Relaxed structures: P-4m2 InGaAs2(100) [zincblende (110)] on Fm-3m ZrO2(110)

3 cells of InGaAs2(100) on 4 of ZrO2(110), with [011] along [1-10]; the film is strained by +0.5% and −1.1% in the plane and +0.4% along its normal. The learned potential PET-MAD placed the film on the substrate, for up to three pairs of terminations. DFT then relaxed up to 6 Å on each side of the interface, with the rest of the substrate held and the rest of the film rigid, and the same atoms of each slab alone.

The interface (36 As, 18 Ga, 18 In, 88 O and 44 Zr atoms), relaxed in r2SCAN+rVV10:
204
Lattice="7.1852 0 0 0 10.1614 0 0 0 57.6" pbc="T T F"
O 1.797 1.227 6.817
O 5.389 1.227 6.817
O 1.796 3.863 6.816
O 5.388 3.863 6.816
O 1.797 6.308 6.817
O 5.389 6.308 6.817
O 1.796 8.944 6.816
O 5.388 8.944 6.816
Zr 0.001 5.079 7.08
Zr 3.593 5.079 7.08
Zr 0.001 10.16 7.08
Zr 3.593 10.16 7.08
Zr 1.798 2.539 8.471
Zr 5.391 2.539 8.471
Zr 1.798 7.62 8.471
Zr 5.391 7.62 8.471
O 0.001 1.272 8.653
O 3.593 1.272 8.653
O 0.002 3.796 8.652
O 3.594 3.796 8.652
O 0.001 6.353 8.653
O 3.593 6.353 8.653
O 0.002 8.877 8.652
O 3.594 8.877 8.652
O 1.797 1.271 10.447
O 5.39 1.271 10.447
O 1.797 3.819 10.447
O 5.389 3.819 10.447
O 1.797 6.352 10.447
O 5.39 6.352 10.447
O 1.797 8.9 10.447
O 5.389 8.9 10.447
Zr 0 0 10.52
Zr 3.592 0 10.52
Zr 0 5.081 10.52
Zr 3.592 5.081 10.52
O 0 1.27 12.235
O 3.593 1.27 12.235
Zr 1.796 2.54 12.235
Zr 5.389 2.54 12.235
O 0 3.811 12.235
O 3.593 3.811 12.235
O 0 6.351 12.235
O 3.593 6.351 12.235
Zr 1.796 7.621 12.235
Zr 5.389 7.621 12.235
O 0 8.891 12.235
O 3.593 8.891 12.235
Zr 0 0 14.032
Zr 3.593 0 14.032
O 1.796 1.27 14.032
O 5.389 1.27 14.032
O 1.796 3.811 14.032
O 5.389 3.811 14.032
Zr 0 5.081 14.032
Zr 3.593 5.081 14.032
O 1.796 6.351 14.032
O 5.389 6.351 14.032
O 1.796 8.891 14.032
O 5.389 8.891 14.032
O 0 1.27 15.828
O 3.593 1.27 15.828
Zr 1.796 2.54 15.828
Zr 5.389 2.54 15.828
O 0 3.811 15.828
O 3.593 3.811 15.828
O 0 6.351 15.828
O 3.593 6.351 15.828
Zr 1.796 7.621 15.828
Zr 5.389 7.621 15.828
O 0 8.891 15.828
O 3.593 8.891 15.828
Zr 0 0 17.624
Zr 3.593 0 17.624
O 1.796 1.27 17.624
O 5.389 1.27 17.624
O 1.796 3.811 17.624
O 5.389 3.811 17.624
Zr 0 5.081 17.624
Zr 3.593 5.081 17.624
O 1.796 6.351 17.624
O 5.389 6.351 17.624
O 1.796 8.891 17.624
O 5.389 8.891 17.624
O 0 1.27 19.421
O 3.593 1.27 19.421
Zr 1.796 2.54 19.421
Zr 5.389 2.54 19.421
O 0 3.811 19.421
O 3.593 3.811 19.421
O 0 6.351 19.421
O 3.593 6.351 19.421
Zr 1.796 7.621 19.421
Zr 5.389 7.621 19.421
O 0 8.891 19.421
O 3.593 8.891 19.421
Zr 3.543 0.034 21.143
O 1.801 4.018 21.097
O 5.401 6.483 21.143
O 1.783 9.099 21.081
Zr 0.024 0.051 21.163
O 5.401 1.433 21.218
Zr 7.182 5.046 21.235
Zr 3.598 5.062 21.207
O 1.775 1.437 21.261
O 5.383 3.966 21.256
O 5.387 9.034 21.259
O 1.806 6.513 21.37
Zr 5.397 7.668 22.885
O 3.48 8.729 22.929
O 3.632 1.081 22.997
O 0.076 3.57 22.968
O 3.503 3.586 22.984
O 0.087 8.74 22.986
O 7.112 1.062 23.074
Zr 1.77 2.352 23.219
Zr 5.405 2.457 23.198
O 3.901 6.169 23.176
O 6.938 6.198 23.203
Zr 1.778 7.513 23.237
Zr 3.591 9.993 24.584
O 5.382 4.011 24.711
Zr 3.47 4.837 24.688
O 1.87 6.143 24.663
O 5.335 8.703 24.687
Zr 7.15 9.944 24.706
O 1.804 1.055 24.769
Zr 0.145 4.894 24.813
O 5.323 1.127 24.868
O 1.834 3.665 24.932
O 1.798 8.8 24.939
O 6.963 5.697 26.492
As 3.857 5.542 27.528
As 1.428 2.183 27.572
As 6.418 9.01 27.558
Ga 6.164 6.495 27.907
Ga 3.532 3.229 28.263
Ga 1.243 10.062 28.395
In 2.603 6.39 29.698
In 5.152 9.846 29.718
In 0.298 3.081 29.791
As 4.988 2.278 29.946
As 0.117 5.68 29.923
As 2.692 8.992 29.975
As 1.544 2.145 31.917
As 3.911 5.549 31.863
As 6.349 8.932 31.891
Ga 3.839 3.076 31.985
Ga 6.229 6.451 31.97
Ga 1.472 9.828 31.977
As 4.966 2.269 34.005
In 0.268 3.047 34.008
As 0.176 5.656 34.005
In 2.663 6.434 34.008
As 2.571 9.043 34.005
In 5.058 9.822 34.008
As 1.573 2.151 36.081
Ga 3.873 3.064 36.079
As 3.968 5.539 36.081
Ga 6.268 6.451 36.079
As 6.363 8.926 36.081
Ga 1.478 9.838 36.079
As 4.966 2.269 38.152
In 0.268 3.047 38.154
As 0.176 5.656 38.152
In 2.663 6.434 38.154
As 2.571 9.043 38.152
In 5.058 9.822 38.154
As 1.573 2.151 40.227
Ga 3.873 3.064 40.226
As 3.968 5.539 40.227
Ga 6.268 6.451 40.226
As 6.363 8.926 40.227
Ga 1.478 9.838 40.226
As 4.966 2.269 42.299
In 0.268 3.047 42.301
As 0.176 5.656 42.299
In 2.663 6.434 42.301
As 2.571 9.043 42.299
In 5.058 9.822 42.301
As 1.573 2.151 44.374
Ga 3.873 3.064 44.372
As 3.968 5.539 44.374
Ga 6.268 6.451 44.372
As 6.363 8.926 44.374
Ga 1.478 9.838 44.372
In 0.268 3.068 46.43
In 2.663 6.455 46.43
In 5.058 9.843 46.43
As 4.953 2.297 46.455
As 0.163 5.684 46.455
As 2.558 9.071 46.455
As 1.573 2.148 48.527
As 3.969 5.535 48.527
As 6.364 8.922 48.527
Ga 3.88 3.059 48.578
Ga 6.275 6.446 48.578
Ga 1.485 9.833 48.578
In 7.114 3.305 50.152
In 2.324 6.692 50.152
In 4.719 10.079 50.152
As 4.776 2.419 50.789
As 7.171 5.806 50.789
As 2.381 9.193 50.789

The strained slab of P-4m2 InGaAs2(100) [zincblende (110)] alone (36 As, 18 Ga and 18 In atoms), relaxed in r2SCAN+rVV10:
72
Lattice="7.1852 0 0 0 10.1614 0 0 0 38.4" pbc="T T F"
As 1.427 2.2 7.548
As 3.822 5.586 7.549
As 6.218 8.973 7.55
Ga 3.506 3.27 8.33
Ga 5.901 6.657 8.33
Ga 1.112 10.045 8.33
In 0.269 3.023 9.792
In 2.664 6.409 9.792
In 5.06 9.797 9.792
As 4.959 2.246 9.993
As 0.168 5.633 9.993
As 2.563 9.02 9.994
As 1.511 2.141 11.961
Ga 3.822 3.048 12.039
As 3.906 5.528 11.961
Ga 6.217 6.435 12.039
As 6.301 8.915 11.961
Ga 1.427 9.823 12.04
As 4.939 2.254 14.074
In 0.24 3.032 14.076
As 0.149 5.641 14.074
In 2.635 6.419 14.076
As 2.544 9.028 14.074
In 5.03 9.806 14.076
As 1.546 2.136 16.149
Ga 3.845 3.049 16.147
As 3.941 5.524 16.149
Ga 6.24 6.436 16.147
As 6.336 8.911 16.149
Ga 1.45 9.823 16.147
As 4.939 2.254 18.22
In 0.24 3.032 18.223
As 0.149 5.641 18.22
In 2.635 6.419 18.223
As 2.544 9.028 18.22
In 5.03 9.806 18.223
As 1.546 2.136 20.296
Ga 3.845 3.049 20.294
As 3.941 5.524 20.296
Ga 6.24 6.436 20.294
As 6.336 8.911 20.296
Ga 1.45 9.823 20.294
As 4.939 2.254 22.367
In 0.24 3.032 22.369
As 0.149 5.641 22.367
In 2.635 6.419 22.369
As 2.544 9.028 22.367
In 5.03 9.806 22.369
As 1.546 2.136 24.442
Ga 3.845 3.049 24.441
As 3.941 5.524 24.442
Ga 6.24 6.436 24.441
As 6.336 8.911 24.442
Ga 1.45 9.823 24.441
As 4.926 2.282 26.523
In 0.241 3.053 26.498
As 0.136 5.669 26.523
In 2.636 6.44 26.498
As 2.531 9.056 26.523
In 5.031 9.828 26.498
As 1.546 2.133 28.596
Ga 3.853 3.044 28.646
As 3.941 5.52 28.596
Ga 6.248 6.431 28.646
As 6.336 8.907 28.596
Ga 1.458 9.818 28.646
In 7.087 3.289 30.221
In 2.297 6.677 30.221
In 4.692 10.064 30.221
As 4.749 2.404 30.857
As 7.144 5.791 30.857
As 2.354 9.178 30.857

The interface (36 As, 18 Ga, 18 In, 88 O and 44 Zr atoms), relaxed in r2SCAN+rVV10:
204
Lattice="7.1852 0 0 0 10.1614 0 0 0 57.6" pbc="T T F"
O 1.797 1.227 6.942
O 5.389 1.227 6.942
O 1.796 3.863 6.941
O 5.388 3.863 6.941
O 1.797 6.308 6.942
O 5.389 6.308 6.942
O 1.796 8.944 6.941
O 5.388 8.944 6.941
Zr 0.001 5.079 7.205
Zr 3.593 5.079 7.205
Zr 0.001 10.16 7.205
Zr 3.593 10.16 7.205
Zr 1.798 2.539 8.595
Zr 5.391 2.539 8.595
Zr 1.798 7.62 8.595
Zr 5.391 7.62 8.595
O 0.001 1.272 8.778
O 3.593 1.272 8.778
O 0.002 3.796 8.777
O 3.594 3.796 8.777
O 0.001 6.353 8.778
O 3.593 6.353 8.778
O 0.002 8.877 8.777
O 3.594 8.877 8.777
Zr 0 0 10.645
Zr 3.592 0 10.645
O 1.797 1.271 10.572
O 5.39 1.271 10.572
O 1.797 3.819 10.572
O 5.389 3.819 10.572
Zr 0 5.081 10.645
Zr 3.592 5.081 10.645
O 1.797 6.352 10.572
O 5.39 6.352 10.572
O 1.797 8.9 10.572
O 5.389 8.9 10.572
O 0 1.27 12.361
O 3.593 1.27 12.361
Zr 1.796 2.54 12.361
Zr 5.389 2.54 12.361
O 0 3.811 12.361
O 3.593 3.811 12.361
O 0 6.351 12.361
O 3.593 6.351 12.361
Zr 1.796 7.621 12.361
Zr 5.389 7.621 12.361
O 0 8.891 12.361
O 3.593 8.891 12.361
Zr 0 0 14.157
Zr 3.593 0 14.157
O 1.796 1.27 14.157
O 5.389 1.27 14.157
O 1.796 3.811 14.157
O 5.389 3.811 14.157
Zr 0 5.081 14.157
Zr 3.593 5.081 14.157
O 1.796 6.351 14.157
O 5.389 6.351 14.157
O 1.796 8.891 14.157
O 5.389 8.891 14.157
O 0 1.27 15.953
O 3.593 1.27 15.953
Zr 1.796 2.54 15.953
Zr 5.389 2.54 15.953
O 0 3.811 15.953
O 3.593 3.811 15.953
O 0 6.351 15.953
O 3.593 6.351 15.953
Zr 1.796 7.621 15.953
Zr 5.389 7.621 15.953
O 0 8.891 15.953
O 3.593 8.891 15.953
Zr 0 0 17.749
Zr 3.593 0 17.749
O 1.796 1.27 17.749
O 5.389 1.27 17.749
O 1.796 3.811 17.749
O 5.389 3.811 17.749
Zr 0 5.081 17.749
Zr 3.593 5.081 17.749
O 1.796 6.351 17.749
O 5.389 6.351 17.749
O 1.796 8.891 17.749
O 5.389 8.891 17.749
O 0 1.27 19.546
O 3.593 1.27 19.546
Zr 1.796 2.54 19.546
Zr 5.389 2.54 19.546
O 0 3.811 19.546
O 3.593 3.811 19.546
O 0 6.351 19.546
O 3.593 6.351 19.546
Zr 1.796 7.621 19.546
Zr 5.389 7.621 19.546
O 0 8.891 19.546
O 3.593 8.891 19.546
O 5.37 1.206 21.198
O 5.399 6.319 21.228
O 1.796 8.892 21.235
Zr 3.645 0.005 21.282
O 1.766 3.795 21.275
Zr 7.169 10.156 21.262
O 1.862 1.239 21.41
Zr 3.599 5.069 21.405
Zr 7.154 5.094 21.382
O 5.391 8.86 21.38
O 5.439 3.783 21.547
O 1.744 6.325 21.486
O 7.066 1.248 23.019
O 0.083 8.86 23.041
Zr 1.857 2.439 23.1
O 3.485 8.89 23.075
O 3.404 3.78 23.211
O 3.791 6.333 23.153
Zr 1.814 7.674 23.17
Zr 5.356 7.723 23.152
O 3.83 1.253 23.254
Zr 5.439 2.651 23.425
O 0.295 3.769 23.397
O 6.785 6.271 23.36
O 1.734 6.231 24.553
Zr 0.028 0.02 24.667
O 5.377 4.213 24.692
O 1.767 1.295 24.793
O 5.387 9.059 24.755
Zr 3.442 10.117 24.843
O 1.784 8.944 24.95
Zr 3.486 5.165 24.964
Zr 0.132 5.044 25.053
O 5.835 1.449 25.254
O 1.853 4.094 25.782
O 4.349 6.593 25.921
As 0.981 7.014 27.435
As 3.571 0.1 27.582
In 5.792 1.406 27.571
As 5.964 3.939 27.589
In 3.548 7.604 27.592
In 1.31 4.467 27.965
As 0.146 0.105 29.394
Ga 2.459 0.904 29.621
Ga 0.074 7.751 29.552
As 2.782 3.369 29.707
As 4.948 6.886 29.668
Ga 5.036 4.457 29.76
In 6.132 0.941 31.605
As 3.601 0.214 31.697
In 1.352 4.392 31.685
As 1.167 7.011 31.664
In 3.659 7.78 31.727
As 6.069 3.558 31.766
As 0.206 0.08 33.763
Ga 2.506 0.993 33.762
As 2.601 3.467 33.763
Ga 4.901 4.38 33.762
As 4.996 6.855 33.763
Ga 0.111 7.767 33.762
As 3.599 0.198 35.835
In 6.086 0.976 35.837
As 5.994 3.585 35.835
In 1.296 4.363 35.837
As 1.204 6.972 35.835
In 3.691 7.75 35.837
As 0.206 0.08 37.91
Ga 2.506 0.993 37.909
As 2.601 3.467 37.91
Ga 4.901 4.38 37.909
As 4.996 6.855 37.91
Ga 0.111 7.767 37.909
As 3.599 0.198 39.982
In 6.086 0.976 39.984
As 5.994 3.585 39.982
In 1.296 4.363 39.984
As 1.204 6.972 39.982
In 3.691 7.75 39.984
As 0.206 0.08 42.057
Ga 2.506 0.993 42.055
As 2.601 3.467 42.057
Ga 4.901 4.38 42.055
As 4.996 6.855 42.057
Ga 0.111 7.767 42.055
As 3.599 0.198 44.129
In 6.086 0.976 44.131
As 5.994 3.585 44.129
In 1.296 4.363 44.131
As 1.204 6.972 44.129
In 3.691 7.75 44.131
As 0.172 0.087 46.239
Ga 2.482 0.994 46.169
As 2.567 3.474 46.239
Ga 4.877 4.381 46.169
As 4.963 6.862 46.239
Ga 0.087 7.768 46.169
As 3.614 0.192 48.215
As 6.009 3.579 48.215
As 1.219 6.967 48.215
In 6.113 0.965 48.417
In 1.323 4.353 48.417
In 3.718 7.74 48.417
Ga 2.169 1.207 49.885
Ga 4.564 4.594 49.885
Ga 6.959 7.981 49.885
As 0.087 0.141 50.663
As 2.483 3.528 50.663
As 4.878 6.915 50.663

The strained slab of P-4m2 InGaAs2(100) [zincblende (110)] alone (36 As, 18 Ga and 18 In atoms), relaxed in r2SCAN+rVV10:
72
Lattice="7.1852 0 0 0 10.1614 0 0 0 38.4" pbc="T T F"
As 3.411 0.341 7.554
As 5.806 3.728 7.555
As 1.016 7.115 7.555
In 5.75 1.227 8.175
In 0.96 4.615 8.176
In 3.355 8.002 8.176
As 0.204 0.073 9.806
Ga 2.516 0.98 9.757
As 2.599 3.46 9.806
Ga 4.91 4.366 9.757
As 4.994 6.847 9.806
Ga 0.121 7.754 9.757
As 3.579 0.222 11.877
In 6.083 0.992 11.898
As 5.974 3.608 11.877
In 1.293 4.379 11.899
As 1.185 6.996 11.877
In 3.688 7.767 11.898
As 0.201 0.077 13.959
Ga 2.501 0.99 13.958
As 2.596 3.465 13.959
Ga 4.896 4.377 13.958
As 4.992 6.852 13.959
Ga 0.106 7.764 13.958
As 3.595 0.195 16.031
In 6.081 0.973 16.033
As 5.99 3.582 16.031
In 1.291 4.361 16.033
As 1.2 6.969 16.031
In 3.686 7.748 16.033
As 0.201 0.077 18.106
Ga 2.501 0.99 18.104
As 2.596 3.465 18.106
Ga 4.896 4.377 18.104
As 4.992 6.852 18.106
Ga 0.106 7.764 18.104
As 3.595 0.195 20.178
In 6.081 0.973 20.18
As 5.99 3.582 20.178
In 1.291 4.361 20.18
As 1.2 6.969 20.178
In 3.686 7.748 20.18
As 0.201 0.077 22.253
Ga 2.501 0.99 22.251
As 2.596 3.465 22.253
Ga 4.896 4.377 22.251
As 4.992 6.852 22.253
Ga 0.106 7.764 22.251
As 3.595 0.195 24.325
In 6.081 0.973 24.327
As 5.99 3.582 24.325
In 1.291 4.361 24.327
As 1.2 6.969 24.325
In 3.686 7.748 24.327
As 0.168 0.084 26.435
Ga 2.478 0.991 26.365
As 2.563 3.471 26.435
Ga 4.873 4.378 26.365
As 4.958 6.859 26.435
Ga 0.083 7.765 26.365
As 3.609 0.189 28.411
As 6.004 3.576 28.411
As 1.214 6.964 28.411
In 6.109 0.963 28.613
In 1.319 4.35 28.613
In 3.714 7.737 28.613
Ga 2.165 1.204 30.081
Ga 4.56 4.591 30.081
Ga 6.955 7.979 30.081
As 0.083 0.138 30.859
As 2.478 3.525 30.859
As 4.873 6.912 30.859
